Relaxed crystal structures

TlAg2AlTe4 (I-4), relaxed in r2SCAN+rVV10:
{"group": "I-4", "cell": {"a": 6.421, "c": 12.554}, "sites": [["Tl", "2a", 0, 0, 0], ["Ag", "2b", 0, 0, 0.5], ["Ag", "2c", 0, 0.5, 0.25], ["Al", "2d", 0, 0.5, 0.75], ["Te", "8g", 0.2322, 0.2527, 0.633]]}
